Relaxed crystal structures

K3Nb3O6(BO3)2 (Pmc21), relaxed in r2SCAN:
{"group": "Pmc2_1", "cell": {"a": 15.245, "b": 3.955, "c": 17.598}, "sites": [["K", "2a", 0, 0.0053, 0], ["K", "2b", 0.5, 0.0129, 0.2499], ["K", "4c", 0.202, 0.0074, 0.303], ["K", "4c", 0.298, 0.0022, 0.0528], ["Nb", "2a", 0, 0.4802, 0.8251], ["Nb", "2b", 0.5, 0.4629, 0.575], ["Nb", "4c", 0.1231, 0.4786, 0.6404], ["Nb", "4c", 0.3769, 0.4696, 0.8904], ["B", "4c", 0.1666, 0.4973, 0.452], ["B", "4c", 0.3333, 0.4926, 0.2019], ["O", "2a", 0, 0.0154, 0.8331], ["O", "2a", 0, 0.4901, 0.1122], ["O", "2b", 0.5, -0.0019, 0.5829], ["O", "2b", 0.5, 0.5008, 0.8621], ["O", "4c", 0.0898, 0.4895, 0.2469], ["O", "4c", 0.0939, 0.4809, 0.4067], ["O", "4c", 0.1311, 0.0138, 0.6364], ["O", "4c", 0.1576, 0.483, 0.0291], ["O", "4c", 0.2484, 0.494, 0.4201], ["O", "4c", 0.2516, 0.4836, 0.17], ["O", "4c", 0.3423, 0.4923, 0.2792], ["O", "4c", 0.3689, 0.0048, 0.8864], ["O", "4c", 0.4061, 0.5009, 0.1566], ["O", "4c", 0.4102, 0.4965, 0.4968]]}

CsNbBAsO6 (Pna21), relaxed in r2SCAN:
{"group": "Pna2_1", "cell": {"a": 8.063, "b": 7.838, "c": 9.901}, "sites": [["Cs", "4a", -0.0064, 0.216, 0.61], ["Nb", "4a", 0.3075, 0.2445, 0.992], ["B", "4a", 0.2597, 0.4243, 0.2829], ["As", "4a", 0.3403, 0.0793, 0.2993], ["O", "4a", 0.5293, 0.2233, 0.9893], ["O", "4a", 0.2483, 0.2767, 0.3614], ["O", "4a", 0.2931, 0.4129, 0.1487], ["O", "4a", 0.2626, 0.0691, 0.1336], ["O", "4a", 0.2392, 0.5783, 0.3457], ["O", "4a", 0.191, 0.9453, 0.37]]}

KInNb2B4O12 (Pc), relaxed in r2SCAN:
{"group": "Pn", "cell": {"a": 9.424, "b": 7.768, "c": 7.396, "beta": 89.98}, "sites": [["In", "2a", 0.6029, 0.7414, 0.196], ["K", "2a", 0.5963, 0.2459, 0.2617], ["Nb", "2a", 0.983, 0.0893, 0.2322], ["Nb", "2a", 0.9898, 0.5906, 0.2615], ["B", "2a", 0.2754, 0.025, 0.4034], ["B", "2a", 0.2787, 0.5095, 0.0934], ["B", "2a", 0.2733, 0.9688, 0.0757], ["B", "2a", 0.2761, 0.455, 0.4212], ["O", "2a", 0.9823, 0.3158, 0.1882], ["O", "2a", 0.9923, 0.8158, 0.3147], ["O", "2a", 0.3434, 0.9865, 0.2416], ["O", "2a", 0.3414, 0.4513, 0.2529], ["O", "2a", 0.1485, 0.1082, 0.4083], ["O", "2a", 0.1537, 0.5949, 0.0937], ["O", "2a", 0.135, 0.0136, 0.0573], ["O", "2a", 0.1418, 0.5142, 0.4469], ["O", "2a", 0.3374, 0.9783, 0.5604], ["O", "2a", 0.3482, 0.4784, 0.9376], ["O", "2a", 0.3488, 0.899, 0.9368], ["O", "2a", 0.3507, 0.3853, 0.5619]]}

Rb4Nb4SbO6(B2O5)3(BO3) (P1), relaxed in r2SCAN:
{"group": "P1", "cell": {"a": 7.899, "b": 7.457, "c": 9.656, "alpha": 90.62, "beta": 88.28, "gamma": 89.71}, "sites": [["Rb", "1a", 0, 0.24, 0.6], ["Rb", "1a", 0.0198, 0.7274, 0.1144], ["Rb", "1a", 0.5129, 0.2452, 0.6303], ["Rb", "1a", 0.5351, 0.6981, 0.0758], ["Nb", "1a", 0.3206, 0.2353, 0.993], ["Nb", "1a", 0.6734, 0.741, 0.5034], ["Nb", "1a", 0.8225, 0.2473, 1.0002], ["Nb", "1a", 0.1601, 0.7272, 0.5102], ["Sb", "1a", 0.3505, 0.0363, 0.3032], ["B", "1a", 0.2836, 0.4208, 0.295], ["B", "1a", 0.742, 0.5873, 0.7928], ["B", "1a", 0.771, 0.0643, 0.2873], ["B", "1a", 0.2367, 0.9068, 0.7856], ["B", "1a", 0.7888, 0.9143, 0.7803], ["B", "1a", 0.7235, 0.3946, 0.2971], ["B", "1a", 0.2854, 0.5795, 0.7876], ["O", "1a", 0.5465, 0.2005, 0.9998], ["O", "1a", 0.4512, 0.7986, 0.5095], ["O", "1a", 0.0455, 0.2925, 0.9933], ["O", "1a", 0.9437, 0.6598, 0.5046], ["O", "1a", 0.2832, 0.2744, 0.3817], ["O", "1a", 0.7922, 0.7509, 0.8502], ["O", "1a", 0.7391, 0.2264, 0.3598], ["O", "1a", 0.2871, 0.7498, 0.8508], ["O", "1a", 0.319, 0.4045, 0.157], ["O", "1a", 0.6692, 0.5784, 0.6679], ["O", "1a", 0.8162, 0.0626, 0.1507], ["O", "1a", 0.145, 0.8982, 0.6697], ["O", "1a", 0.2493, 0.0438, 0.1219], ["O", "1a", 0.7425, 0.9265, 0.6468], ["O", "1a", 0.767, 0.4189, 0.1617], ["O", "1a", 0.2365, 0.5531, 0.6553], ["O", "1a", 0.2442, 0.5839, 0.3504], ["O", "1a", 0.7629, 0.44, 0.871], ["O", "1a", 0.7482, 0.9085, 0.3578], ["O", "1a", 0.2819, 0.0674, 0.8385], ["O", "1a", 0.1491, 0.9361, 0.3912], ["O", "1a", 0.8322, 0.0622, 0.8545], ["O", "1a", 0.6582, 0.5318, 0.3769], ["O", "1a", 0.3388, 0.4421, 0.866]]}

Rb2SnNb4B8O24 (P1), relaxed in r2SCAN:
{"group": "P1", "cell": {"a": 7.725, "b": 7.399, "c": 9.478, "alpha": 89.1, "beta": 89.47, "gamma": 90.76}, "sites": [["Sn", "1a", 0.9795, 0.1627, 0.6141], ["Rb", "1a", 0.0163, 0.7447, 0.0932], ["Rb", "1a", 0.5127, 0.7604, 0.1037], ["Nb", "1a", 0.3382, 0.2501, 0.9833], ["Nb", "1a", 0.6641, 0.7466, 0.489], ["Nb", "1a", 0.8322, 0.2775, 0.9952], ["Nb", "1a", 0.1674, 0.7264, 0.4832], ["B", "1a", 0.2644, 0.4013, 0.2747], ["B", "1a", 0.7247, 0.6198, 0.7935], ["B", "1a", 0.7639, 0.0815, 0.2771], ["B", "1a", 0.2322, 0.9279, 0.7716], ["B", "1a", 0.2106, 0.0755, 0.2697], ["B", "1a", 0.7837, 0.9423, 0.774], ["B", "1a", 0.713, 0.4078, 0.2875], ["B", "1a", 0.2917, 0.5974, 0.7763], ["O", "1a", 0.5642, 0.1922, 0.9755], ["O", "1a", 0.4391, 0.8061, 0.4897], ["O", "1a", 0.0611, 0.3186, 0.9956], ["O", "1a", 0.9388, 0.6832, 0.4887], ["O", "1a", 0.2036, 0.242, 0.3352], ["O", "1a", 0.7523, 0.7899, 0.8559], ["O", "1a", 0.7216, 0.2371, 0.3486], ["O", "1a", 0.2933, 0.7713, 0.8346], ["O", "1a", 0.3534, 0.4071, 0.1508], ["O", "1a", 0.6522, 0.6098, 0.666], ["O", "1a", 0.8302, 0.0869, 0.1435], ["O", "1a", 0.1415, 0.9255, 0.647], ["O", "1a", 0.2677, 0.0577, 0.1345], ["O", "1a", 0.7656, 0.9511, 0.6304], ["O", "1a", 0.7674, 0.4409, 0.1522], ["O", "1a", 0.2279, 0.5725, 0.6459], ["O", "1a", 0.2281, 0.5589, 0.3394], ["O", "1a", 0.7773, 0.4745, 0.8671], ["O", "1a", 0.7362, 0.9193, 0.3407], ["O", "1a", 0.253, 0.0858, 0.8377], ["O", "1a", 0.15, 0.9309, 0.3477], ["O", "1a", 0.8632, 0.0907, 0.8319], ["O", "1a", 0.6455, 0.5442, 0.3645], ["O", "1a", 0.3513, 0.4627, 0.8603]]}

K4Nb4B7AsO24 (P1), relaxed in r2SCAN:
{"group": "P1", "cell": {"a": 7.863, "b": 7.382, "c": 9.468, "alpha": 90.52, "beta": 89.16, "gamma": 93.7}, "sites": [["K", "1a", 0, 0.24, 0.6], ["K", "1a", -0.0146, 0.7612, 0.105], ["K", "1a", 0.4953, 0.2616, 0.6242], ["K", "1a", 0.534, 0.6986, 0.1036], ["Nb", "1a", 0.3025, 0.2715, 1.0033], ["Nb", "1a", 0.6428, 0.7425, 0.5072], ["Nb", "1a", 0.8052, 0.2824, 1.0072], ["Nb", "1a", 0.1359, 0.7164, 0.5162], ["As", "1a", 0.3162, 0.0162, 0.2845], ["B", "1a", 0.2531, 0.3836, 0.3188], ["B", "1a", 0.7109, 0.6275, 0.8095], ["B", "1a", 0.7447, 0.0632, 0.2842], ["B", "1a", 0.2222, 0.9466, 0.7823], ["B", "1a", 0.7493, 0.9585, 0.7785], ["B", "1a", 0.7043, 0.3922, 0.3122], ["B", "1a", 0.2638, 0.6193, 0.8104], ["O", "1a", 0.5258, 0.2338, 1.0086], ["O", "1a", 0.4183, 0.7746, 0.4993], ["O", "1a", 0.0322, 0.3283, 1.0021], ["O", "1a", 0.9083, 0.6823, 0.5239], ["O", "1a", 0.2723, 0.2188, 0.3858], ["O", "1a", 0.7525, 0.803, 0.8604], ["O", "1a", 0.7164, 0.2176, 0.3666], ["O", "1a", 0.2661, 0.7984, 0.8613], ["O", "1a", 0.3074, 0.4172, 0.185], ["O", "1a", 0.6301, 0.5978, 0.686], ["O", "1a", 0.791, 0.0769, 0.1457], ["O", "1a", 0.1537, 0.9252, 0.6524], ["O", "1a", 0.2181, 0.0634, 0.1251], ["O", "1a", 0.704, 0.9531, 0.6408], ["O", "1a", 0.7612, 0.4376, 0.1809], ["O", "1a", 0.1956, 0.5685, 0.6846], ["O", "1a", 0.1714, 0.5065, 0.3971], ["O", "1a", 0.7524, 0.4934, 0.896], ["O", "1a", 0.7209, 0.8973, 0.346], ["O", "1a", 0.251, 0.117, 0.8355], ["O", "1a", 0.1417, 0.8854, 0.3548], ["O", "1a", 0.7981, 0.1189, 0.8417], ["O", "1a", 0.6274, 0.5141, 0.3965], ["O", "1a", 0.3345, 0.4987, 0.896]]}

RbNbB2O6 (Pna21), relaxed in r2SCAN:
{"group": "Pna2_1", "cell": {"a": 7.847, "b": 7.404, "c": 9.496}, "sites": [["Rb", "4a", 0.9778, 0.2595, 0.598], ["Nb", "4a", 0.3369, 0.2432, 0.9939], ["B", "4a", 0.2644, 0.4105, 0.283], ["B", "4a", 0.2184, 0.0802, 0.2803], ["O", "4a", 0.5614, 0.1963, 0.9947], ["O", "4a", 0.2246, 0.2474, 0.3492], ["O", "4a", 0.3374, 0.4172, 0.1542], ["O", "4a", 0.2725, 0.0595, 0.146], ["O", "4a", 0.2239, 0.564, 0.3518], ["O", "4a", 0.1525, 0.9407, 0.356]]}

Rb4Nb4SbO6(B2O5)3(BO3) (P1), relaxed in r2SCAN:
{"group": "P1", "cell": {"a": 7.89, "b": 7.413, "c": 9.819, "alpha": 89.67, "beta": 87.8, "gamma": 91.46}, "sites": [["Rb", "1a", 0.978, 0.255, 0.605], ["Rb", "1a", -0.0162, 0.7839, 0.0514], ["Rb", "1a", 0.4637, 0.2695, 0.571], ["Rb", "1a", 0.5021, 0.7627, 0.0868], ["Nb", "1a", 0.3197, 0.2544, 0.9761], ["Nb", "1a", 0.6921, 0.7655, 0.4825], ["Nb", "1a", 0.8101, 0.2607, 0.9785], ["Nb", "1a", 0.1944, 0.7347, 0.4899], ["Sb", "1a", 0.1244, 0.4146, 0.2569], ["B", "1a", 0.7418, 0.5861, 0.763], ["B", "1a", 0.748, 0.1081, 0.272], ["B", "1a", 0.2378, 0.9355, 0.7626], ["B", "1a", 0.2125, 0.0302, 0.2495], ["B", "1a", 0.773, 0.9192, 0.77], ["B", "1a", 0.7116, 0.4385, 0.2579], ["B", "1a", 0.2698, 0.6049, 0.7825], ["O", "1a", 0.5407, 0.2025, 0.9658], ["O", "1a", 0.4662, 0.7841, 0.4994], ["O", "1a", 0.0366, 0.3024, 0.993], ["O", "1a", 0.9673, 0.7226, 0.4736], ["O", "1a", 0.1485, 0.1678, 0.3296], ["O", "1a", 0.7564, 0.7491, 0.8328], ["O", "1a", 0.7132, 0.2748, 0.3296], ["O", "1a", 0.2716, 0.7799, 0.8375], ["O", "1a", 0.3223, 0.4151, 0.1349], ["O", "1a", 0.7018, 0.5762, 0.6309], ["O", "1a", 0.7896, 0.0884, 0.1379], ["O", "1a", 0.1947, 0.9293, 0.63], ["O", "1a", 0.252, 0.054, 0.1135], ["O", "1a", 0.7415, 0.943, 0.6373], ["O", "1a", 0.74, 0.4461, 0.1203], ["O", "1a", 0.2068, 0.5722, 0.6597], ["O", "1a", 0.2535, 0.5057, 0.4078], ["O", "1a", 0.7766, 0.4351, 0.8343], ["O", "1a", 0.7376, 0.9636, 0.3563], ["O", "1a", 0.2484, 0.0967, 0.8255], ["O", "1a", 0.2321, 0.8666, 0.3103], ["O", "1a", 0.8307, 0.0553, 0.8511], ["O", "1a", 0.6839, 0.5876, 0.3338], ["O", "1a", 0.3349, 0.4709, 0.8588]]}

RbNbB2O6 (Pc), relaxed in r2SCAN:
{"group": "Pc", "cell": {"a": 9.607, "b": 7.419, "c": 7.796, "beta": 90.73}, "sites": [["Rb", "2a", 0, 0.0099, 0], ["Rb", "2a", 0.4983, 0.4887, 0.9633], ["Nb", "2a", 0.3898, 0.0042, 0.699], ["Nb", "2a", 0.8933, 0.4933, 0.8066], ["B", "2a", 0.1784, 0.3338, 0.6965], ["B", "2a", 0.1795, 0.3373, 0.2416], ["B", "2a", 0.6791, 0.1701, 0.2572], ["B", "2a", 0.6829, 0.1598, 0.7102], ["O", "2a", 0.0453, 0.3121, 0.7463], ["O", "2a", 0.0514, 0.3311, 0.311], ["O", "2a", 0.2458, 0.499, 0.2024], ["O", "2a", 0.248, 0.1834, 0.2047], ["O", "2a", 0.2553, 0.1936, 0.6368], ["O", "2a", 0.3913, 0.0496, 0.9271], ["O", "2a", 0.5426, 0.1882, 0.2159], ["O", "2a", 0.5496, 0.1707, 0.6535], ["O", "2a", 0.7488, 0.0047, 0.2438], ["O", "2a", 0.7557, 0.3111, 0.3177], ["O", "2a", 0.7562, 0.3115, 0.7417], ["O", "2a", 0.894, 0.4447, 0.0325]]}
